Relaxed structures: Zn0.5625Cd0.4375Se/Hg0.125Zn0.4375Cd0.0625Mg0.375Se on Zn0.625Cd0.375Se(001)

Each layer is strained to the substrate's lattice, and an alloy is one quasirandom cell.

Bulk Hg0.125Zn0.4375Cd0.0625Mg0.375Se, strained in its (001) plane (1 Cd, 2 Hg, 6 Mg, 16 Se and 7 Zn atoms), relaxed in r2SCAN+rVV10:
32
Lattice="8.235 0 0 0 8.235 0 0 0 11.7527" pbc="T T T"
Hg 4.128 0.026 0.731
Hg 8.196 0.025 0.741
Zn 4.148 4.084 0.814
Mg 8.22 4.087 0.795
Se 2.13 4.039 2.218
Se 6.114 4.119 2.292
Se 2.06 0.045 2.369
Se 6.152 8.227 2.426
Zn 2.103 2.079 3.699
Zn 6.133 2.086 3.701
Mg 2.115 6.122 3.722
Zn 6.139 6.143 3.731
Se 8.233 2.04 4.981
Se 4.122 2.059 5.147
Se 8.181 6.232 5.061
Se 4.194 6.173 5.232
Zn 4.142 0.028 6.586
Mg 8.181 0.053 6.574
Zn 4.149 4.087 6.554
Cd 8.208 4.107 6.584
Se 2.109 0 7.979
Se 2.179 4.116 8.001
Se 6.098 0.072 8.089
Se 6.062 4.068 8.083
Mg 2.114 2.059 9.488
Zn 6.144 2.084 9.514
Mg 2.105 6.174 9.495
Mg 6.123 6.176 9.543
Se 8.184 2.133 10.877
Se 4.187 2.19 10.992
Se 0.007 6.09 10.953
Se 4.103 6.031 11.072

A superlattice of the two layers (12 Cd, 4 Hg, 8 Mg, 48 Se and 24 Zn atoms), relaxed in r2SCAN:
96
Lattice="8.235 0 0 0 8.235 0 0 0 35.2687" pbc="T T T"
Zn 0.009 0.029 0.577
Zn 4.1 0.032 0.587
Zn 0.018 4.09 0.709
Cd 4.111 4.092 0.718
Se 6.171 0.029 1.908
Se 2.054 0.096 1.984
Se 1.952 4.014 2.219
Se 6.292 4.114 2.155
Zn 2.032 1.974 3.578
Cd 2.039 6.256 3.614
Cd 6.185 6.281 3.626
Cd 6.176 1.979 3.673
Se 0.129 1.921 5.119
Se 3.968 1.935 5.099
Se 4.109 6.28 5.239
Se 8.234 6.28 5.263
Zn 0.035 0.029 6.662
Zn 4.071 0.032 6.661
Cd 0.047 4.055 6.656
Cd 4.061 4.063 6.656
Se 6.18 0.124 7.963
Se 2.04 0.003 8.094
Se 6.173 4 8.212
Se 2.053 4.118 8.348
Zn 2.032 1.982 9.571
Zn 6.203 1.979 9.567
Zn 2.03 6.257 9.573
Cd 6.208 6.257 9.563
Se 4.116 1.902 10.875
Se 0.002 2.007 10.98
Se 4.002 6.316 10.996
Se 0.119 6.213 11.101
Zn 0.038 4.075 12.35
Cd 4.059 4.07 12.343
Zn 4.074 0.035 12.445
Zn 0.036 0.033 12.47
Se 6.279 4.123 13.732
Se 6.162 8.227 13.75
Se 2.068 0.128 13.895
Se 1.939 4.003 13.888
Zn 2.029 2.084 15.397
Cd 6.191 2.071 15.353
Cd 2.034 6.175 15.371
Cd 6.201 6.16 15.376
Se 4.021 2.22 16.849
Se 0.09 2.109 16.879
Se 4.119 6.028 16.977
Se 8.233 6.119 17.017
Hg 4.113 0.051 18.328
Hg 0.002 0.047 18.54
Zn 4.098 4.083 18.476
Mg 8.234 4.068 18.506
Se 2.127 4.056 19.934
Se 6.092 4.098 19.947
Se 6.108 0.006 20.091
Se 2.13 0.051 20.088
Zn 2.132 2.088 21.398
Zn 6.138 2.088 21.387
Mg 2.121 6.132 21.422
Zn 6.128 6.14 21.377
Se 0.009 2.027 22.661
Se 8.169 6.226 22.721
Se 4.137 2.068 22.843
Se 4.202 6.169 22.908
Zn 4.148 0.025 24.247
Mg 8.209 0.031 24.244
Zn 4.15 4.093 24.242
Cd 8.215 4.102 24.253
Se 6.112 0.073 25.74
Se 2.182 4.117 25.683
Se 2.124 8.228 25.657
Se 6.065 4.078 25.753
Mg 2.133 2.055 27.159
Zn 6.128 2.083 27.158
Mg 2.125 6.171 27.175
Mg 6.118 6.19 27.19
Se 8.183 2.147 28.491
Se 0.006 6.077 28.571
Se 4.196 2.17 28.675
Se 4.121 6.055 28.753
Hg 8.195 0.029 30.054
Hg 4.153 0.027 30.23
Zn 4.151 4.087 30.225
Mg 8.2 4.084 30.153
Se 2.095 4.038 31.583
Se 1.999 0.056 31.75
Se 6.139 4.124 31.694
Se 6.242 8.223 31.842
Zn 2.036 2.088 33.08
Zn 6.197 2.09 33.103
Mg 2.041 6.124 33.062
Zn 6.2 6.143 33.152
Se 4.108 1.997 34.401
Se 0.008 2.107 34.498
Se 4.147 6.247 34.479
Se 8.214 6.13 34.58
